Relaxed crystal structures

Nb2Al (I4/mmm), no spin, relaxed in r2SCAN:
{"group": "I4/mmm", "cell": {"a": 3.449, "c": 8.784}, "sites": [["Al", "2a", 0, 0, 0], ["Nb", "4e", 0, 0, 0.3332]]}

Ti5Al3 (I4/mmm), relaxed in r2SCAN:
{"group": "I4/mmm", "cell": {"a": 3.972, "c": 16.559}, "sites": [["Al", "2a", 0, 0, 0], ["Ti", "2b", 0, 0, 0.5], ["Ti", "8g", 0, 0.5, 0.1258], ["Al", "4e", 0, 0, 0.2505]]}

Ti4MoAl3 (I4/mmm), relaxed in r2SCAN:
{"group": "I4/mmm", "cell": {"a": 4.421, "c": 13.054}, "sites": [["Al", "2a", 0, 0, 0], ["Mo", "2b", 0, 0, 0.5], ["Ti", "8g", 0, 0.5, 0.1216], ["Al", "4e", 0, 0, 0.2552]]}

Ti4NbAl3 (I4/mmm), no spin, relaxed in r2SCAN:
{"group": "I4/mmm", "cell": {"a": 4.431, "c": 13.37}, "sites": [["Al", "2a", 0, 0, 0], ["Nb", "2b", 0, 0, 0.5], ["Ti", "8g", 0, 0.5, 0.1233], ["Al", "4e", 0, 0, 0.255]]}

Ti4ReAl3 (I4/mmm), relaxed in r2SCAN:
{"group": "I4/mmm", "cell": {"a": 4.465, "c": 12.581}, "sites": [["Al", "2a", 0, 0, 0], ["Re", "2b", 0, 0, 0.5], ["Ti", "8g", 0, 0.5, 0.1225], ["Al", "4e", 0, 0, 0.2545]]}

Ti3MoAl2 (I4/mmm), relaxed in r2SCAN:
{"group": "I4/mmm", "cell": {"a": 4.466, "c": 19.17}, "sites": [["Al", "2a", 0, 0, 0], ["Al", "2b", 0, 0, 0.5], ["Ti", "8g", 0, 0.5, 0.0863], ["Al", "4e", 0, 0, 0.1702], ["Mo", "4e", 0, 0, 0.3346], ["Ti", "4d", 0, 0.5, 0.25]]}

Ti3NbAl2 (I4/mmm), relaxed in r2SCAN:
{"group": "I4/mmm", "cell": {"a": 4.512, "c": 19.48}, "sites": [["Al", "2a", 0, 0, 0], ["Al", "2b", 0, 0, 0.5], ["Ti", "8g", 0, 0.5, 0.0844], ["Al", "4e", 0, 0, 0.1687], ["Nb", "4e", 0, 0, 0.3364], ["Ti", "4d", 0, 0.5, 0.25]]}
